Relaxed surfaces of MnNiSn2O6 (R-3)

Miller indices refer to the conventional cell with roughly a = 5.3 Å, c = 28.6 Å. A slab's termination, or an adsorbate's site, needn't be the most stable one. Unless it was free, the lattice is the bulk crystal's, which may come from another functional.

A (0001) slab with OH added as an adsorbate (1 H, 4 Mn, 4 Ni, 25 O and 8 Sn atoms, net moment 1 μB), relaxed in r2SCAN+U with the first 11 atoms held:
42
Lattice="5.3145 0 0 -2.6572 4.6025 0 0 0 32.4758" pbc="T T F"
Mn -0.003 3.072 6.392
O 3.561 0.18 6.759
O 1.025 1.429 6.758
O 3.377 3.001 6.76
Sn 5.311 0.002 7.729
Sn 2.654 1.536 8.05
O 1.636 0.03 9.056
O 4.467 1.405 9.059
O 1.857 3.17 9.055
Ni -0.004 3.07 9.957
Ni 5.308 0.003 10.54
O 0.806 1.686 11.413
O -1.612 3.06 11.413
O 0.79 4.467 11.414
Sn 2.652 1.536 12.294
Sn -0.006 3.07 12.814
O 1.923 0.128 13.71
O 4.234 1.61 13.712
O 1.797 2.867 13.712
Mn 5.308 0.002 14.582
Mn 2.651 1.537 15.392
O 0.723 1.411 16.265
O -1.81 3.274 16.263
O 1.068 4.533 16.262
Sn -0.007 3.072 17.162
Sn 5.308 0.004 17.679
O -0.8 1.675 18.562
O 1.595 3.086 18.561
O -0.819 4.451 18.563
Ni 2.647 1.539 19.425
Ni -0.008 3.066 20.031
O 3.509 0.144 20.92
O 1.038 1.486 20.892
O 3.414 2.96 20.891
Sn 0.004 0.001 21.886
Sn 2.659 1.529 22.245
O -0.818 1.518 23.131
O 1.647 0.017 23.152
O 1.852 3.124 23.182
Mn 0.027 3.104 23.869
O 0.437 3.896 25.42
H 1.382 4.028 25.555

A (0001) slab with O added as an adsorbate (4 Mn, 4 Ni, 25 O and 8 Sn atoms), relaxed in r2SCAN+U with the first 11 atoms held:
41
Lattice="5.3145 0 0 -2.6572 4.6025 0 0 0 32.4758" pbc="T T F"
Mn -0.003 3.072 6.392
O 3.561 0.18 6.759
O 1.025 1.429 6.758
O 3.377 3.001 6.76
Sn 5.311 0.002 7.729
Sn 2.654 1.536 8.05
O 1.636 0.03 9.056
O 4.467 1.405 9.059
O 1.857 3.17 9.055
Ni -0.004 3.07 9.957
Ni 5.308 0.003 10.54
O 0.806 1.685 11.413
O -1.611 3.059 11.412
O 0.79 4.466 11.414
Sn 2.652 1.536 12.295
Sn -0.006 3.07 12.813
O 1.922 0.128 13.71
O 4.234 1.609 13.713
O 1.798 2.868 13.709
Mn 5.308 0.001 14.584
Mn 2.653 1.536 15.394
O 0.724 1.41 16.263
O -1.808 3.271 16.265
O 1.072 4.528 16.262
Sn -0.005 3.07 17.166
Sn 5.31 0.003 17.679
O -0.795 1.675 18.566
O 1.6 3.082 18.565
O -0.814 4.456 18.556
Ni 2.648 1.534 19.426
Ni 0.002 3.079 20.035
O 3.484 0.173 20.894
O 1.051 1.489 20.927
O 3.445 3.013 20.891
Sn 5.272 0.02 21.894
Sn 2.711 1.605 22.242
O 1.729 0.012 23.123
O 4.473 1.402 23.18
O 1.914 3.154 23.193
Mn 0.111 2.947 24.085
O -0.928 4.583 24.608

A (0001) slab with O added as an adsorbate (4 Mn, 4 Ni, 25 O and 8 Sn atoms, net moment 2 μB), relaxed in r2SCAN+U with the first 11 atoms held:
41
Lattice="5.3145 0 0 -2.6572 4.6025 0 0 0 32.4758" pbc="T T F"
Mn -0.003 3.072 6.392
O 3.561 0.18 6.759
O 1.025 1.429 6.758
O 3.377 3.001 6.76
Sn 5.311 0.002 7.729
Sn 2.654 1.536 8.05
O 1.636 0.03 9.056
O 4.467 1.405 9.059
O 1.857 3.17 9.055
Ni -0.004 3.07 9.957
Ni 5.308 0.003 10.54
O 0.806 1.686 11.413
O -1.612 3.06 11.413
O 0.79 4.467 11.414
Sn 2.652 1.536 12.294
Sn -0.006 3.07 12.814
O 1.922 0.128 13.71
O 4.234 1.61 13.712
O 1.797 2.867 13.712
Mn 5.308 0.002 14.582
Mn 2.65 1.538 15.392
O 0.722 1.411 16.264
O -1.811 3.274 16.263
O 1.067 4.533 16.262
Sn -0.007 3.072 17.162
Sn 5.307 0.004 17.68
O -0.799 1.677 18.56
O 1.593 3.087 18.564
O -0.82 4.452 18.562
Ni 2.649 1.538 19.424
Ni -0.013 3.072 20.032
O 3.499 0.169 20.901
O 1.02 1.478 20.901
O 3.409 2.966 20.888
Sn 2.642 4.599 21.888
Sn 2.639 1.543 22.242
O -0.841 1.51 23.134
O 1.805 3.149 23.136
O -0.96 4.572 23.138
Mn -0.034 3.067 23.884
O 0.372 3.075 25.422

A (0001) slab with O2H added as an adsorbate (1 H, 4 Mn, 4 Ni, 26 O and 8 Sn atoms, net moment 1 μB), relaxed in r2SCAN+U with the first 11 atoms held:
43
Lattice="5.3145 0 0 -2.6572 4.6025 0 0 0 32.4758" pbc="T T F"
Mn -0.003 3.072 6.392
O 3.561 0.18 6.759
O 1.025 1.429 6.758
O 3.377 3.001 6.76
Sn 5.311 0.002 7.729
Sn 2.654 1.536 8.05
O 1.636 0.03 9.056
O 4.467 1.405 9.059
O 1.857 3.17 9.055
Ni -0.004 3.07 9.957
Ni 5.308 0.003 10.54
O 0.807 1.686 11.413
O -1.612 3.06 11.413
O 0.79 4.467 11.414
Sn 2.652 1.536 12.293
Sn -0.005 3.071 12.814
O 1.924 0.129 13.71
O 4.235 1.61 13.711
O 1.798 2.868 13.712
Mn 5.309 0.003 14.581
Mn 2.652 1.539 15.391
O 0.723 1.412 16.262
O -1.806 3.276 16.261
O 1.069 4.534 16.262
Sn -0.005 3.073 17.162
Sn 5.31 0.005 17.678
O -0.796 1.676 18.562
O 1.603 3.083 18.556
O -0.818 4.454 18.565
Ni 2.654 1.539 19.428
Ni 0.002 3.072 20.027
O 3.521 0.125 20.904
O 1.043 1.519 20.912
O 3.43 2.961 20.908
Sn 0.017 0.004 21.893
Sn 2.675 1.523 22.243
O 1.665 0.054 23.153
O 4.45 1.368 23.166
O 1.969 3.127 23.307
Mn -0.01 3.048 23.858
H 2.708 3.452 24.651
O 3.067 3.655 25.607
O -0.987 3.249 25.667

A (0001) slab with O2H added as an adsorbate (1 H, 4 Mn, 4 Ni, 26 O and 8 Sn atoms, net moment 1 μB), relaxed in r2SCAN+U with the first 11 atoms held:
43
Lattice="5.3145 0 0 -2.6572 4.6025 0 0 0 32.4758" pbc="T T F"
Mn -0.003 3.072 6.392
O 3.561 0.18 6.759
O 1.025 1.429 6.758
O 3.377 3.001 6.76
Sn 5.311 0.002 7.729
Sn 2.654 1.536 8.05
O 1.636 0.03 9.056
O 4.467 1.405 9.059
O 1.857 3.17 9.055
Ni -0.004 3.07 9.957
Ni 5.308 0.003 10.54
O 0.806 1.686 11.413
O -1.612 3.06 11.413
O 0.791 4.467 11.415
Sn 2.652 1.536 12.294
Sn -0.005 3.071 12.814
O 1.923 0.129 13.711
O 4.234 1.61 13.713
O 1.797 2.868 13.712
Mn 5.308 0.002 14.584
Mn 2.652 1.538 15.392
O 0.723 1.412 16.265
O -1.81 3.274 16.264
O 1.069 4.533 16.263
Sn -0.006 3.073 17.162
Sn 5.308 0.005 17.681
O -0.799 1.677 18.562
O 1.595 3.086 18.563
O -0.817 4.455 18.562
Ni 2.649 1.54 19.423
Ni -0.011 3.073 20.033
O 3.503 0.154 20.916
O 1.025 1.485 20.907
O 3.415 2.976 20.887
Sn 5.304 0.001 21.908
Sn 2.651 1.549 22.232
O -0.842 1.508 23.144
O 1.67 0.023 23.169
O 1.865 3.138 23.194
Mn -0.064 3.11 23.904
O 0.357 3.94 25.496
H 1.71 2.617 25.651
O 0.747 2.597 25.8

A (0001) slab with O2H added as an adsorbate (1 H, 4 Mn, 4 Ni, 26 O and 8 Sn atoms, net moment 1 μB), relaxed in r2SCAN+U with the first 11 atoms held:
43
Lattice="5.3145 0 0 -2.6572 4.6025 0 0 0 32.4758" pbc="T T F"
Mn -0.003 3.072 6.392
O 3.561 0.18 6.759
O 1.025 1.429 6.758
O 3.377 3.001 6.76
Sn 5.311 0.002 7.729
Sn 2.654 1.536 8.05
O 1.636 0.03 9.056
O 4.467 1.405 9.059
O 1.857 3.17 9.055
Ni -0.004 3.07 9.957
Ni 5.308 0.003 10.54
O 0.807 1.686 11.412
O -1.612 3.06 11.413
O 0.79 4.466 11.414
Sn 2.652 1.535 12.294
Sn -0.005 3.069 12.814
O 1.923 0.128 13.709
O 4.235 1.608 13.712
O 1.798 2.867 13.711
Mn 5.309 0 14.586
Mn 2.651 1.537 15.392
O 0.722 1.41 16.263
O -1.808 3.274 16.262
O 1.069 4.531 16.261
Sn -0.006 3.071 17.161
Sn 5.309 0.002 17.68
O -0.798 1.676 18.559
O 1.596 3.083 18.563
O -0.817 4.452 18.562
Ni 2.653 1.536 19.422
Ni -0.013 3.07 20.032
O 3.501 0.163 20.903
O 1.013 1.479 20.91
O 3.413 2.962 20.885
Sn 2.642 4.59 21.895
Sn 2.637 1.542 22.235
O -0.958 4.574 23.145
O 4.449 1.473 23.163
O 1.838 3.148 23.159
Mn -0.067 3.04 23.914
O 0.28 2.335 25.597
O 0.461 3.744 25.831
H -0.375 4.011 26.252

A (0001) slab with O2H added as an adsorbate (1 H, 4 Mn, 4 Ni, 26 O and 8 Sn atoms, net moment 1 μB), relaxed in r2SCAN+U with the first 11 atoms held:
43
Lattice="5.3145 0 0 -2.6572 4.6025 0 0 0 32.4758" pbc="T T F"
Mn -0.003 3.072 6.392
O 3.561 0.18 6.759
O 1.025 1.429 6.758
O 3.377 3.001 6.76
Sn 5.311 0.002 7.729
Sn 2.654 1.536 8.05
O 1.636 0.03 9.056
O 4.467 1.405 9.059
O 1.857 3.17 9.055
Ni -0.004 3.07 9.957
Ni 5.308 0.003 10.54
O 0.806 1.686 11.413
O -1.612 3.06 11.413
O 0.79 4.466 11.414
Sn 2.652 1.536 12.294
Sn -0.006 3.07 12.814
O 1.923 0.128 13.71
O 4.234 1.61 13.712
O 1.797 2.867 13.712
Mn 5.308 0.002 14.582
Mn 2.651 1.538 15.391
O 0.722 1.411 16.264
O -1.809 3.274 16.262
O 1.067 4.533 16.263
Sn -0.007 3.071 17.162
Sn 5.307 0.004 17.678
O -0.797 1.677 18.562
O 1.598 3.084 18.562
O -0.821 4.451 18.562
Ni 2.652 1.534 19.425
Ni -0.004 3.079 20.031
O 3.497 0.168 20.885
O 1.033 1.493 20.903
O 3.428 2.982 20.918
Sn 5.299 0.017 21.886
Sn 2.657 1.549 22.244
O 1.775 3.155 23.138
O 1.683 0.033 23.181
O 4.451 1.413 23.168
Mn -0.003 3.137 23.9
H -0.206 1.239 25.488
O -0.945 2.996 25.487
O 0.16 2.117 25.716

A (0001) slab (4 Mn, 4 Ni, 24 O and 8 Sn atoms), relaxed in r2SCAN+U with the first 11 atoms held:
40
Lattice="5.3145 0 0 -2.6572 4.6025 0 0 0 32.4758" pbc="T T F"
Mn -0.003 3.072 6.392
O 3.561 0.18 6.759
O 1.025 1.429 6.758
O 3.377 3.001 6.76
Sn 5.311 0.002 7.729
Sn 2.654 1.536 8.05
O 1.636 0.03 9.056
O 4.467 1.405 9.059
O 1.857 3.17 9.055
Ni -0.004 3.07 9.957
Ni 5.308 0.003 10.54
O 0.806 1.686 11.413
O -1.612 3.06 11.413
O 0.79 4.467 11.414
Sn 2.652 1.536 12.294
Sn -0.006 3.07 12.814
O 1.923 0.129 13.71
O 4.234 1.61 13.712
O 1.797 2.867 13.712
Mn 5.308 0.002 14.583
Mn 2.651 1.537 15.394
O 0.721 1.411 16.264
O -1.81 3.275 16.262
O 1.068 4.531 16.262
Sn -0.007 3.071 17.161
Sn 5.307 0.003 17.681
O -0.804 1.675 18.56
O 1.599 3.081 18.561
O -0.819 4.456 18.562
Ni 2.65 1.536 19.434
Ni -0.008 3.072 20.02
O 3.493 0.135 20.915
O 1.011 1.508 20.915
O 3.444 2.972 20.918
Sn 5.307 0.003 21.922
Sn 2.649 1.537 22.244
O 1.621 0.11 23.214
O 4.4 1.36 23.212
O 1.925 3.141 23.212
Mn -0.009 3.071 23.585
